Relaxed point defects in Ag2CdGeTe4 (I-4)

Each is one defect in a periodic cell, named by the atoms that it adds and removes. Nearby atoms may have rearranged, and its site needn't be the most stable one. Unless it was free, the lattice is the bulk crystal's, which may come from another functional.

Ag in place of one Te atom (Ag13Cd6Ge6Te23, charge +3), loosely relaxed in r2SCAN:
48
Lattice="3.2142 -9.6427 -6.2524 3.2142 9.6427 -6.2524 9.6427 -3.2142 6.2524" pbc="T T T"
Ag 6.473 -3.259 -9.264
Ge 9.567 0.038 -9.346
Te 11.021 -1.598 -7.892
Te 4.737 4.875 -7.896
Te 8.196 -4.933 -7.82
Te 4.722 -1.612 -7.833
Te 8.114 1.57 -7.811
Cd 12.83 -0.118 -6.361
Cd 6.413 -6.468 -6.267
Ag 3.256 3.216 -6.311
Ag 3.231 -3.272 -6.221
Ag 15.904 -3.27 -6.246
Ag 9.601 -3.243 -6.181
Cd 6.378 0.018 -6.226
Ag 9.478 3.386 -6.211
Te 7.659 4.936 -4.835
Te 11.275 1.774 -4.704
Te 4.893 -4.74 -4.612
Te 11.297 -4.744 -4.593
Te 7.973 -1.694 -4.6
Te 14.384 -1.696 -4.592
Te 4.86 1.749 -4.599
Te 4.765 8.144 -4.575
Te 7.958 -8.117 -4.539
Ag 10.019 -0.29 -3.44
Ag 9.217 3.194 -3.258
Ag 9.43 6.469 -3.282
Ag 3.184 0.078 -3.155
Ag 3.248 -6.448 -3.117
Ag 9.657 -6.424 -3.055
Ge 12.898 -3.26 -3.103
Ge 6.443 -3.231 -3.129
Ge 6.475 3.241 -3.148
Te 5.023 -1.501 -1.725
Te 11.199 4.675 -1.731
Te 11.348 -8.106 -1.595
Te 7.91 -4.79 -1.607
Te 11.43 -1.73 -1.577
Te 1.45 1.557 -1.539
Cd 3.014 -2.801 -0.315
Cd 9.689 -3.308 -0.034
Ag 6.094 -0.457 0.514
Cd 10.122 3.41 0.516
Te 11.25 -4.961 1.651
Te 8.184 -1.647 1.689
Te 11.347 1.316 1.793
Ge 9.68 -6.455 3.099
Ge 9.615 -0.076 3.226

Ag in place of one Te atom (Ag13Cd6Ge6Te23, charge -1), relaxed in r2SCAN:
48
Lattice="3.2142 -9.6427 -6.2524 3.2142 9.6427 -6.2524 9.6427 -3.2142 6.2524" pbc="T T T"
Ag 6.516 -3.22 -9.364
Te 8.223 -4.926 -7.925
Te 4.709 -1.582 -7.927
Te 11.131 -1.547 -7.885
Te 8.193 1.605 -7.852
Te 4.798 4.987 -7.889
Cd 6.486 -6.366 -6.252
Cd 6.243 0.181 -6.33
Ag 3.206 -3.165 -6.195
Ag 9.538 -3.133 -6.227
Te 11.362 -4.745 -4.867
Te 11.302 1.801 -4.658
Te 4.699 1.872 -4.734
Te 7.944 4.838 -4.684
Te 8.041 -8.108 -4.614
Te 4.946 -4.618 -4.583
Te 14.425 -1.693 -4.62
Te 7.93 -1.479 -4.612
Te 4.844 8.224 -4.648
Ag 10.024 -0.236 -3.314
Ag 9.801 -6.369 -3.22
Ge 12.839 -3.278 -3.219
Ge 6.555 3.07 -3.198
Ge 6.444 -9.608 -3.133
Ag 3.249 -6.391 -3.117
Ge 6.496 -3.089 -3.08
Ag 3.269 0.087 -3.089
Ge 12.814 3.278 -3.048
Ag 9.677 6.256 -2.964
Ag 7.719 1.033 -2.208
Te 8.024 -4.708 -1.687
Te 11.396 -8.085 -1.6
Te 11.502 -1.703 -1.562
Te 5.151 -1.415 -1.548
Te 1.49 1.61 -1.476
Te 11.111 4.394 -1.425
Ag 12.613 6.289 -0.107
Cd 9.634 -9.629 -0.001
Ag 6.432 -6.262 -0.014
Cd 9.676 -3.174 0.035
Cd 3.294 -3.008 -0.035
Ag 12.772 0.309 -0.021
Cd 8.795 2.253 0.022
Ag 6.803 0.173 0.214
Te 11.2 -4.881 1.716
Te 11.084 1.588 1.702
Te 8.133 -1.617 1.832
Ge 9.726 -0.042 3.215

Ag in place of one Te atom (Ag13Cd6Ge6Te23, charge +2, atomic moments summing to 0.7 μB), loosely relaxed in r2SCAN:
48
Lattice="3.2142 -9.6427 -6.2524 3.2142 9.6427 -6.2524 9.6427 -3.2142 6.2524" pbc="T T T"
Ge 9.562 0.033 -9.351
Ag 6.467 -3.27 -9.278
Te 8.205 -4.947 -7.855
Te 11.027 -1.607 -7.914
Te 4.753 4.884 -7.896
Te 4.722 -1.6 -7.848
Te 8.118 1.565 -7.809
Cd 12.802 -0.115 -6.356
Cd 6.433 -6.447 -6.281
Ag 3.291 3.214 -6.309
Ag 3.236 -3.262 -6.226
Ag 9.595 -3.258 -6.211
Ag 15.903 -3.228 -6.232
Cd 6.364 0.026 -6.216
Ag 9.468 3.381 -6.184
Te 7.627 4.916 -4.846
Te 11.266 1.768 -4.699
Te 7.95 -8.125 -4.554
Te 4.903 -4.735 -4.618
Te 11.295 -4.726 -4.594
Te 7.97 -1.704 -4.625
Te 14.354 -1.678 -4.58
Te 4.889 1.761 -4.592
Te 4.756 8.163 -4.583
Ag 10.017 -0.315 -3.446
Ag 9.418 6.42 -3.307
Ag 3.172 0.106 -3.172
Ag 9.248 3.207 -3.207
Ag 3.258 -6.448 -3.127
Ag 9.653 -6.432 -3.073
Ge 6.451 -3.228 -3.127
Ge 12.877 -3.245 -3.08
Ge 6.574 3.158 -3.078
Te 5.017 -1.493 -1.748
Te 11.226 4.685 -1.72
Te 11.333 -8.102 -1.58
Te 7.903 -4.796 -1.612
Te 11.407 -1.717 -1.555
Te 1.447 1.583 -1.544
Cd 3.047 -2.812 -0.28
Cd 9.67 -3.312 -0.02
Ag 6.092 -0.47 0.5
Cd 10.117 3.419 0.517
Te 11.241 -4.963 1.65
Te 8.174 -1.642 1.702
Te 11.328 1.31 1.774
Ge 9.686 -6.469 3.103
Ge 9.602 -0.06 3.229

Cd in place of one Ge atom (Ag12Cd7Ge5Te24, charge -2), loosely relaxed in r2SCAN:
48
Lattice="3.2142 -9.6427 -6.2524 3.2142 9.6427 -6.2524 9.6427 -3.2142 6.2524" pbc="T T T"
Ag 6.486 -3.187 -9.37
Ag 6.383 3.193 -9.298
Te 4.694 -1.595 -7.936
Te 11.137 -1.549 -7.874
Te 8.064 -4.763 -7.764
Te 8.147 1.53 -7.838
Te 4.684 4.908 -7.84
Ag 3.226 -3.233 -6.252
Cd 6.326 -0.011 -6.256
Cd 6.425 -6.329 -6.228
Ag 9.625 -3.168 -6.203
Te 7.969 -8.161 -4.657
Te 11.347 -4.718 -4.703
Te 4.75 1.627 -4.733
Te 8.104 4.802 -4.722
Te 4.897 8.147 -4.65
Te 7.944 -1.672 -4.619
Te 14.415 -1.725 -4.614
Te 11.29 1.705 -4.646
Te 4.816 -4.715 -4.542
Ag 9.679 -6.438 -3.223
Ag 3.159 0 -3.192
Ge 6.422 -9.631 -3.122
Ge 6.412 -3.172 -3.126
Ge 12.84 -3.242 -3.137
Ag 9.616 0.028 -3.124
Cd 6.423 3.206 -3.125
Ge 12.832 3.202 -3.124
Ag 9.638 6.418 -3.112
Te 7.971 -4.751 -1.719
Te 11.313 -1.689 -1.707
Te 4.929 -1.594 -1.653
Te 11.361 -8.092 -1.647
Te 1.517 1.674 -1.59
Te 11.351 4.739 -1.602
Te 8.013 1.547 -1.506
Ag 6.479 -6.387 -0.065
Ag 12.81 -0.047 -0.079
Cd 9.646 -9.646 -0.001
Cd 3.309 -3.209 -0.002
Cd 9.635 -3.212 -0.015
Cd 9.679 3.091 0.02
Ag 6.481 -0.069 0.073
Te 11.168 -4.96 1.614
Te 8.14 -1.546 1.709
Te 11.29 1.474 1.671
Ge 9.696 0.006 3.135
Ag 9.643 -3.219 6.243

Cd in place of one Ge atom (Ag12Cd7Ge5Te24, charge -1, atomic moments summing to 0.7 μB), relaxed in r2SCAN:
48
Lattice="3.2142 -9.6427 -6.2524 3.2142 9.6427 -6.2524 9.6427 -3.2142 6.2524" pbc="T T T"
Ag 6.485 -3.189 -9.352
Ag 6.385 3.198 -9.292
Te 4.679 -1.602 -7.932
Te 11.135 -1.558 -7.872
Te 8.157 1.54 -7.845
Te 4.681 4.903 -7.837
Te 8.078 -4.767 -7.75
Cd 6.332 -0.004 -6.297
Cd 6.421 -6.343 -6.225
Ag 3.217 -3.23 -6.239
Ag 9.625 -3.158 -6.188
Ag 3.219 9.632 -6.247
Te 7.976 -8.167 -4.653
Te 11.339 -4.721 -4.699
Te 4.738 1.605 -4.728
Te 8.111 4.815 -4.72
Te 7.939 -1.65 -4.622
Te 14.423 -1.716 -4.615
Te 11.275 1.706 -4.648
Te 4.894 8.128 -4.642
Te 4.813 -4.72 -4.55
Ag 9.68 -6.442 -3.217
Ge 12.847 -3.237 -3.156
Ag 3.156 -0.01 -3.168
Cd 6.417 3.219 -3.165
Ge 6.424 -9.637 -3.124
Ge 6.414 -3.181 -3.139
Ag 9.623 0.024 -3.119
Ge 12.829 3.201 -3.132
Ag 9.646 6.42 -3.1
Te 7.971 -4.756 -1.725
Te 11.324 -1.687 -1.693
Te 4.945 -1.592 -1.657
Te 11.364 -8.087 -1.644
Te 1.513 1.665 -1.587
Te 11.358 4.743 -1.599
Te 7.993 1.549 -1.512
Ag 6.483 -6.377 -0.064
Ag 12.806 -0.042 -0.063
Cd 9.645 -9.645 -0.011
Cd 3.309 -3.201 -0.025
Cd 9.63 -3.219 -0.024
Cd 9.68 3.098 0.001
Ag 6.485 -0.068 0.082
Te 11.165 -4.954 1.618
Te 8.137 -1.55 1.704
Te 11.295 1.479 1.677
Ge 9.689 0.004 3.139

Ge in place of one Te atom (Ag12Cd6Ge7Te23, charge -2), loosely relaxed in r2SCAN:
48
Lattice="3.2142 -9.6427 -6.2524 3.2142 9.6427 -6.2524 9.6427 -3.2142 6.2524" pbc="T T T"
Ag 6.434 -3.206 -9.436
Ag 6.42 3.223 -9.35
Te 8.19 -4.841 -7.953
Te 4.725 -1.547 -7.883
Te 11.121 -1.543 -7.865
Te 4.694 4.893 -7.868
Te 8.088 1.585 -7.805
Cd 6.546 -6.392 -6.3
Ag 3.227 -3.245 -6.277
Ag 3.244 -9.62 -6.238
Ag 9.653 -3.249 -6.217
Cd 6.357 0.032 -6.19
Cd 12.806 0.002 -6.222
Ag 3.187 3.264 -6.185
Ag 9.623 3.256 -6.218
Cd 6.444 6.408 -6.207
Te 8.127 -8.199 -4.789
Te 11.382 -4.762 -4.684
Te 4.893 -4.761 -4.643
Te 7.978 -1.716 -4.628
Te 14.412 -1.697 -4.612
Te 11.256 1.72 -4.567
Te 4.871 1.778 -4.578
Te 7.961 4.713 -4.555
Te 4.9 8.175 -4.617
Ag 9.653 -6.427 -3.233
Ag 3.213 0.018 -3.153
Ge 6.459 -9.534 -3.132
Ge 6.429 -3.232 -3.143
Ge 12.831 -3.213 -3.124
Ag 9.637 6.419 -3.089
Ag 9.511 0.063 -3.008
Ge 6.574 3.064 -2.946
Te 7.946 -4.799 -1.662
Te 11.323 -8.103 -1.632
Te 4.932 -1.691 -1.643
Te 11.358 -1.605 -1.632
Ge 7.929 1.519 -1.625
Te 1.517 1.699 -1.625
Te 11.376 4.769 -1.584
Cd 9.436 3.071 -0.257
Ag 6.59 -0.013 -0.152
Cd 9.65 -3.191 -0.031
Te 11.204 -4.938 1.607
Te 8.085 -1.526 1.644
Te 11.134 1.589 1.599
Ge 9.63 -6.397 3.144
Ge 9.658 0.025 3.103

Ge in place of one Te atom (Ag12Cd6Ge7Te23, charge -1, atomic moments summing to 0.6 μB), relaxed in r2SCAN:
48
Lattice="3.2142 -9.6427 -6.2524 3.2142 9.6427 -6.2524 9.6427 -3.2142 6.2524" pbc="T T T"
Ag 6.438 -3.219 -9.424
Ag 6.434 3.222 -9.356
Te 8.203 -4.866 -7.939
Te 4.722 -1.548 -7.893
Te 11.127 -1.543 -7.859
Te 8.165 1.569 -7.862
Te 4.692 4.875 -7.865
Cd 6.508 -6.395 -6.311
Ag 3.234 -3.237 -6.275
Ag 3.255 -9.587 -6.234
Ag 9.615 -3.222 -6.217
Cd 6.382 0.043 -6.234
Cd 12.801 0.023 -6.204
Ag 3.178 3.266 -6.182
Cd 6.422 6.399 -6.209
Te 8.081 -8.188 -4.76
Te 11.357 -4.729 -4.692
Te 4.894 -4.752 -4.648
Te 7.962 -1.692 -4.601
Te 14.403 -1.696 -4.608
Te 4.89 1.776 -4.61
Te 7.982 4.714 -4.582
Te 4.891 8.178 -4.617
Te 11.226 1.718 -4.522
Ag 9.662 -6.431 -3.224
Ag 3.228 0.017 -3.176
Ge 6.478 -9.594 -3.146
Ge 6.42 -3.237 -3.132
Ge 12.837 -3.218 -3.131
Ge 12.844 3.243 -3.091
Ag 9.644 6.427 -3.098
Ag 9.516 0.025 -2.982
Ge 6.582 3.081 -2.993
Te 7.952 -4.796 -1.666
Te 1.519 1.689 -1.651
Te 11.325 -8.095 -1.624
Te 4.908 -1.703 -1.645
Te 11.368 -1.644 -1.606
Ge 7.913 1.563 -1.584
Te 11.393 4.798 -1.578
Cd 9.482 3.121 -0.256
Ag 6.551 -0.033 -0.162
Ag 6.436 -6.393 0.028
Cd 9.645 -3.216 -0.008
Te 11.202 -4.959 1.615
Te 8.083 -1.513 1.634
Te 11.122 1.576 1.61
Ge 9.643 0.022 3.112

Ge in place of one Ag atom (Ag11Cd6Ge7Te24, charge +3), relaxed in r2SCAN:
48
Lattice="3.2142 -9.6427 -6.2524 3.2142 9.6427 -6.2524 9.6427 -3.2142 6.2524" pbc="T T T"
Ag 6.368 -3.235 -9.422
Te 8.102 -4.851 -7.908
Te 4.755 -1.586 -7.858
Te 11.025 -1.556 -7.95
Te 4.723 4.829 -7.911
Te 8.094 1.61 -7.804
Ag 3.229 -3.241 -6.277
Ag 9.594 -3.211 -6.271
Ag 3.242 3.181 -6.264
Cd 6.489 -6.369 -6.15
Cd 6.404 -0.007 -6.164
Te 14.456 -1.731 -4.71
Te 4.793 8.179 -4.687
Te 8.021 -8.163 -4.638
Te 4.862 -4.694 -4.619
Te 11.264 -4.696 -4.643
Te 7.994 -1.725 -4.604
Te 4.851 1.73 -4.567
Te 11.315 1.734 -4.584
Te 7.991 4.725 -4.583
Ag 3.251 -6.449 -3.155
Ge 6.388 -9.489 -3.099
Ag 9.614 -6.403 -3.136
Ge 12.865 -3.332 -3.106
Ge 6.435 -3.212 -3.117
Ag 3.228 -0.037 -3.115
Ag 9.642 -0.011 -3.142
Ge 6.427 3.222 -3.085
Te 11.348 -8.07 -1.656
Te 11.447 -1.652 -1.706
Te 7.917 -4.776 -1.631
Te 4.957 -1.646 -1.618
Te 1.497 1.604 -1.585
Te 7.974 1.677 -1.63
Te 11.38 4.802 -1.559
Cd 9.546 -9.584 -0.13
Cd 3.276 -3.279 -0.088
Cd 9.683 -3.211 -0.096
Ag 6.45 -6.406 0.037
Ag 6.476 0.006 -0.029
Cd 9.596 3.148 0.147
Te 11.251 -4.898 1.566
Te 8.07 -1.567 1.573
Te 11.207 1.382 1.652
Ge 9.766 -6.419 3.068
Ag 6.424 -3.182 3.133
Ge 9.521 -0.031 3.09
Ge 9.644 -3.204 6.234

Ge in place of one Ag atom (Ag11Cd6Ge7Te24, charge +2, atomic moments summing to 0.7 μB), relaxed in r2SCAN:
48
Lattice="3.2142 -9.6427 -6.2524 3.2142 9.6427 -6.2524 9.6427 -3.2142 6.2524" pbc="T T T"
Ag 6.36 -3.251 -9.39
Te 8.12 -4.865 -7.896
Te 4.731 -1.563 -7.871
Te 11.085 -1.564 -7.913
Te 4.719 4.85 -7.901
Te 8.117 1.578 -7.829
Ge 3.22 -9.634 -6.255
Ag 3.227 -3.232 -6.274
Ag 9.609 -3.213 -6.264
Ag 3.246 3.181 -6.273
Cd 6.482 -6.382 -6.167
Cd 6.416 -0.012 -6.195
Te 8.011 -8.173 -4.633
Te 4.866 -4.696 -4.622
Te 11.279 -4.702 -4.64
Te 7.989 -1.726 -4.609
Te 14.392 -1.683 -4.637
Te 4.859 1.718 -4.597
Te 11.303 1.725 -4.61
Te 7.984 4.718 -4.599
Te 4.861 8.116 -4.606
Ge 6.416 -9.557 -3.094
Ag 3.257 -6.435 -3.138
Ag 9.614 -6.408 -3.143
Ge 12.844 -3.279 -3.105
Ge 6.431 -3.212 -3.116
Ag 3.227 -0.035 -3.126
Ag 9.635 -0.003 -3.142
Ge 6.422 3.217 -3.106
Te 11.356 -8.065 -1.656
Te 11.395 -1.653 -1.671
Te 7.917 -4.775 -1.631
Te 4.948 -1.65 -1.621
Te 1.53 1.681 -1.64
Te 7.945 1.668 -1.637
Te 11.349 4.751 -1.631
Cd 9.577 -9.588 -0.101
Cd 3.259 -3.258 -0.059
Cd 9.669 -3.223 -0.058
Ag 6.436 -6.406 0.023
Ag 6.469 -0.005 -0.021
Cd 9.602 3.169 0.084
Te 11.233 -4.917 1.588
Te 8.09 -1.541 1.592
Te 11.208 1.427 1.614
Ge 9.721 -6.437 3.075
Ag 6.422 -3.183 3.111
Ge 9.572 0 3.088

Ge in place of one Cd atom (Ag12Cd5Ge7Te24, charge +2), relaxed in r2SCAN:
48
Lattice="3.2142 -9.6427 -6.2524 3.2142 9.6427 -6.2524 9.6427 -3.2142 6.2524" pbc="T T T"
Ge 9.633 -0.084 -9.369
Ag 6.359 3.2 -9.356
Ag 6.455 -3.202 -9.331
Te 8.167 -4.931 -7.884
Te 11.18 -1.548 -7.87
Te 4.677 4.873 -7.873
Te 4.786 -1.47 -7.79
Te 8.05 1.488 -7.802
Ag 9.681 -3.229 -6.285
Ge 6.425 0.012 -6.254
Cd 6.401 6.419 -6.261
Cd 6.433 -6.465 -6.236
Ag 3.27 -3.21 -6.219
Te 7.905 -1.666 -4.756
Te 14.439 -1.727 -4.662
Te 4.943 1.618 -4.694
Te 7.951 -8.157 -4.554
Te 4.85 -4.771 -4.6
Te 11.323 -4.717 -4.594
Te 11.293 1.719 -4.649
Te 8.002 4.732 -4.641
Te 4.842 8.129 -4.627
Ag 3.192 -0.037 -3.171
Ag 9.594 0.012 -3.187
Ag 9.652 -6.436 -3.128
Ge 6.334 -3.212 -3.115
Ge 12.84 -3.125 -3.138
Ge 6.519 3.215 -3.119
Ge 12.838 3.214 -3.131
Te 7.893 -4.755 -1.675
Te 1.539 1.648 -1.661
Te 11.424 -8.048 -1.632
Te 4.909 -1.629 -1.61
Te 11.287 -1.643 -1.647
Te 7.931 1.628 -1.599
Te 11.356 4.772 -1.64
Ag 0.027 -0.005 -0.05
Cd 9.686 -9.59 -0.007
Ag 6.413 -6.433 -0.027
Cd 9.594 -3.232 0.019
Ag 12.854 -0.053 -0.003
Ag 6.408 0.01 0.048
Cd 9.683 3.204 0.006
Te 11.178 -4.952 1.601
Te 8.099 -1.47 1.639
Te 11.266 1.505 1.654
Ag 6.448 -3.204 3.114
Ge 9.675 0.013 3.129

Cd in place of one Ag atom (Ag23Cd13Ge12Te48, charge +1), relaxed in r2SCAN:
96
Lattice="-9.6427 -9.6427 -6.2524 9.6427 -9.6427 -6.2524 6.4284 -6.4284 12.5048" pbc="T T T"
Ag 0.022 -16.05 -9.363
Te 1.708 -17.716 -7.867
Te -1.724 -14.416 -7.879
Te 4.709 -14.415 -7.885
Cd -6.385 -12.893 -6.299
Cd -0.005 -12.855 -6.251
Ag -3.207 -9.646 -6.256
Ag 3.203 -9.648 -6.25
Ag 3.218 -16.061 -6.24
Cd 6.402 -12.895 -6.211
Te -1.56 -17.564 -4.622
Te 4.878 -17.568 -4.624
Te 1.542 -14.574 -4.626
Te 7.984 -14.59 -4.621
Te -7.941 -11.18 -4.602
Te -1.555 -11.138 -4.622
Te 4.86 -11.144 -4.625
Te -4.865 -8.145 -4.628
Te 1.546 -8.15 -4.623
Te 7.939 -8.101 -4.595
Ag 3.196 -19.276 -3.145
Ge -0.007 -16.071 -3.13
Ge 6.424 -16.079 -3.117
Ag -3.222 -12.851 -3.138
Ag 3.2 -12.865 -3.124
Ag 9.623 -12.871 -3.117
Ge 6.41 -9.691 -3.105
Ge -6.415 -9.599 -3.103
Ge -0.001 -9.648 -3.125
Ag -3.206 -6.42 -3.125
Ag 3.223 -6.441 -3.142
Te 4.925 -20.929 -1.638
Te 1.49 -17.622 -1.631
Te 7.925 -17.633 -1.631
Te -1.502 -14.508 -1.641
Te 4.926 -14.518 -1.634
Te -4.939 -11.191 -1.642
Te 1.492 -11.2 -1.624
Te 7.93 -11.212 -1.615
Te -1.494 -8.087 -1.632
Te 4.942 -8.092 -1.641
Te 1.504 -4.786 -1.63
Ag 6.426 -19.285 -0.003
Cd 3.208 -16.072 0
Cd 9.64 -16.073 -0.006
Ag -0.002 -12.862 -0.002
Ag 6.416 -12.868 0.007
Ag -6.435 -12.847 -0.017
Cd -3.213 -9.638 -0.004
Cd 3.214 -9.65 -0.004
Cd 9.635 -9.642 0.014
Ag 0.006 -6.436 -0.002
Ag 6.425 -6.434 -0.004
Te 1.66 -20.783 1.629
Te 8.09 -20.768 1.632
Te 4.765 -17.791 1.62
Te 11.196 -17.794 1.624
Te -4.776 -14.357 1.607
Te 1.654 -14.353 1.63
Te 8.087 -14.356 1.624
Te -1.668 -11.376 1.626
Te 4.755 -11.367 1.629
Te 11.189 -11.368 1.626
Te 1.662 -7.93 1.622
Te 4.765 -4.937 1.629
Ge 3.225 -19.292 3.114
Ge 9.642 -19.273 3.135
Ag 0.004 -16.105 3.099
Ag 6.423 -16.072 3.116
Ag 12.826 -16.037 3.093
Ge 3.212 -12.866 3.128
Ge 9.629 -12.855 3.118
Ge -3.258 -12.839 3.098
Ag -0.008 -9.646 3.113
Ag 6.419 -9.642 3.113
Ge 3.211 -6.438 3.119
Te 1.729 -17.731 4.611
Te 8.137 -17.727 4.622
Te -1.676 -14.377 4.592
Te 4.711 -14.416 4.624
Te 11.12 -14.417 4.622
Te 1.716 -11.296 4.612
Te 8.137 -11.301 4.61
Te 4.707 -7.987 4.617
Te 1.721 -4.874 4.614
Cd 6.433 -12.863 6.247
Cd 12.822 -12.825 6.2
Ag 9.65 -9.658 6.233
Ag 3.216 -9.643 6.248
Cd 6.426 -6.427 6.226
Cd 0.035 -12.817 6.291
Te 4.878 -11.129 7.884
Te 7.985 -8.147 7.852
Ge 6.473 -9.664 9.352
Te 4.882 -8.124 10.83
Cd 6.421 -6.431 12.498

Ag in place of one Cd atom (Ag25Cd11Ge12Te48, charge -1), relaxed in r2SCAN:
96
Lattice="-9.6427 -9.6427 -6.2524 9.6427 -9.6427 -6.2524 6.4284 -6.4284 12.5048" pbc="T T T"
Ag 0.031 -16.095 -9.352
Te -1.715 -14.423 -7.876
Te 4.709 -14.416 -7.869
Te 1.682 -17.777 -7.837
Ag 3.189 -16.096 -6.272
Ag -3.187 -16.089 -6.216
Cd 0.007 -12.867 -6.249
Cd 6.428 -12.859 -6.248
Cd -6.427 -12.843 -6.238
Ag 3.216 -9.647 -6.248
Ag 9.646 -9.647 -6.238
Te -1.506 -17.605 -4.664
Te 4.865 -17.568 -4.621
Te 1.541 -14.586 -4.621
Te 7.982 -14.578 -4.616
Te -7.964 -11.13 -4.608
Te -1.549 -11.139 -4.623
Te 4.872 -11.144 -4.624
Te 7.976 -8.157 -4.603
Te -4.868 -8.147 -4.632
Te 1.552 -8.144 -4.624
Ag 3.205 -19.329 -3.152
Ge -0.04 -16.096 -3.15
Ge 6.424 -16.078 -3.127
Ag 3.209 -12.872 -3.139
Ag -3.229 -12.844 -3.123
Ag 9.614 -12.824 -3.11
Ge 6.453 -9.692 -3.098
Ge -6.445 -9.598 -3.097
Ge 0.003 -9.641 -3.126
Ag -3.217 -6.423 -3.13
Ag 3.23 -6.437 -3.125
Te 4.936 -20.951 -1.626
Te 1.497 -17.623 -1.647
Te 7.927 -17.627 -1.623
Te -1.501 -14.512 -1.631
Te 4.936 -14.523 -1.627
Te -4.943 -11.191 -1.627
Te 1.504 -11.196 -1.631
Te 7.962 -11.158 -1.58
Te -1.495 -8.083 -1.629
Te 4.953 -8.091 -1.635
Te 1.514 -4.767 -1.628
Ag 0.012 -19.293 -0.016
Ag 6.432 -19.291 0.006
Cd -3.212 -16.068 0
Cd 3.208 -16.089 -0.022
Cd 9.644 -16.06 0.002
Ag 0.001 -12.858 -0.003
Ag 6.453 -12.845 -0.025
Ag 12.834 -12.836 0.031
Ag 9.643 -9.65 0.002
Cd -3.225 -9.642 -0.003
Cd 3.232 -9.637 -0.008
Ag 0.006 -6.42 0.001
Te 1.67 -20.783 1.628
Te 8.093 -20.784 1.639
Te 4.764 -17.788 1.626
Te 11.194 -17.794 1.63
Te -4.764 -14.35 1.628
Te 1.667 -14.36 1.619
Te 8.102 -14.342 1.635
Te -1.669 -11.366 1.629
Te 4.778 -11.366 1.622
Te 11.149 -11.328 1.594
Te 1.668 -7.922 1.63
Te 4.763 -4.933 1.626
Ge 3.224 -19.294 3.129
Ge 9.647 -19.291 3.134
Ag 0.004 -16.077 3.114
Ag 6.441 -16.07 3.107
Ag 12.858 -16.071 3.123
Ge -3.211 -12.867 3.135
Ge 3.223 -12.86 3.115
Ge 9.689 -12.842 3.11
Ag -0.004 -9.643 3.119
Ag 6.444 -9.613 3.093
Ge 3.213 -6.417 3.136
Te 1.723 -17.733 4.619
Te 8.146 -17.732 4.62
Te -1.707 -14.422 4.628
Te 4.726 -14.411 4.615
Te 11.145 -14.42 4.638
Te 1.723 -11.302 4.613
Te 8.152 -11.309 4.603
Te 4.714 -7.984 4.622
Te 1.716 -4.856 4.623
Ag 3.224 -16.068 6.245
Cd 6.45 -12.848 6.238
Cd 0.008 -12.854 6.254
Cd 12.87 -12.878 6.267
Ag 3.221 -9.646 6.253
Te 4.888 -11.141 7.884
Te 7.985 -8.154 7.869
Ge 6.44 -9.644 9.382
Te 4.938 -8.09 10.874

One Ag vacancy (Ag23Cd12Ge12Te48, charge -1), relaxed in r2SCAN:
95
Lattice="-9.6427 -9.6427 -6.2524 9.6427 -9.6427 -6.2524 6.4284 -6.4284 12.5048" pbc="T T T"
Ag -0.084 -16.22 -9.531
Te -1.685 -14.458 -7.957
Te 1.726 -17.725 -7.922
Te 4.741 -14.364 -7.867
Cd 0.008 -19.287 -6.299
Ag 3.232 -16.079 -6.287
Ag -3.196 -16.046 -6.267
Cd -0.004 -12.89 -6.29
Cd 6.494 -12.747 -6.324
Te -8.063 -10.898 -4.807
Te 8.086 -8.406 -4.81
Te -1.559 -17.577 -4.638
Te 4.898 -17.562 -4.628
Te 1.556 -14.592 -4.632
Te 7.983 -14.532 -4.631
Te -1.555 -11.156 -4.649
Te 4.883 -11.147 -4.616
Te 1.557 -8.163 -4.633
Te -4.864 -8.148 -4.612
Ag 9.747 -12.72 -3.267
Ge -6.443 -9.676 -3.168
Ge 6.46 -9.621 -3.17
Ag 3.227 -19.284 -3.137
Ge -0.013 -16.08 -3.134
Ge 6.457 -16.059 -3.133
Ag -3.231 -12.862 -3.144
Ag 3.228 -12.878 -3.133
Ge -0.002 -9.662 -3.138
Ag -3.217 -6.431 -3.107
Ag 3.235 -6.427 -3.144
Te 7.934 -11.205 -1.664
Te 1.511 -4.774 -1.653
Te 4.937 -20.952 -1.646
Te 1.494 -17.627 -1.633
Te 7.934 -17.62 -1.608
Te -1.512 -14.524 -1.636
Te 4.941 -14.53 -1.612
Te -4.949 -11.216 -1.639
Te 1.502 -11.209 -1.633
Te -1.483 -8.107 -1.618
Te 4.957 -8.083 -1.647
Ag 0.011 -19.292 0.024
Ag 6.441 -19.32 0.01
Cd 3.192 -16.067 0.024
Cd 9.693 -16.056 -0.009
Ag 0.003 -12.873 0.005
Ag 6.442 -12.84 0.002
Cd -3.217 -9.675 -0.005
Cd 3.223 -9.627 -0.023
Ag -0.005 -6.399 0.004
Cd 3.343 -22.563 0.056
Cd 3.108 -3.161 0.052
Te 1.71 -20.817 1.598
Te 8.115 -20.822 1.621
Te 4.768 -17.803 1.627
Te 8.11 -14.351 1.625
Te -1.652 -11.379 1.644
Te 4.746 -11.369 1.633
Te 11.195 -11.363 1.62
Te 1.66 -7.929 1.628
Te 4.741 -4.915 1.591
Te 11.241 -17.752 1.679
Te -4.767 -14.366 1.656
Te 1.611 -14.385 1.686
Ge 3.206 -19.295 3.127
Ge 9.649 -19.29 3.106
Ag 6.442 -16.078 3.115
Ge 3.191 -12.867 3.135
Ge 9.669 -12.872 3.14
Ag 0.002 -9.652 3.145
Ag 6.428 -9.654 3.131
Ge 3.22 -6.421 3.109
Ge -3.184 -12.891 3.16
Ag 13.012 -16.178 3.266
Ag -0.142 -15.982 3.267
Te 1.681 -17.759 4.617
Te 8.16 -17.737 4.62
Te 4.713 -14.413 4.621
Te 11.199 -14.406 4.625
Te 8.156 -11.308 4.626
Te 4.708 -7.974 4.621
Te 1.704 -4.837 4.556
Te 1.688 -11.341 4.651
Te -1.965 -14.511 4.806
Ag 3.181 -16.087 6.232
Ag 9.68 -16.064 6.236
Cd -0.056 -12.979 6.193
Ag 3.186 -9.632 6.249
Cd 6.421 -12.846 6.264
Cd 6.436 -6.439 6.287
Ag 3.214 -3.248 6.258
Te 4.859 -11.124 7.89
Te 7.995 -8.156 7.911
Ge 6.404 -9.63 9.409
Te 5.19 -8.007 11.05
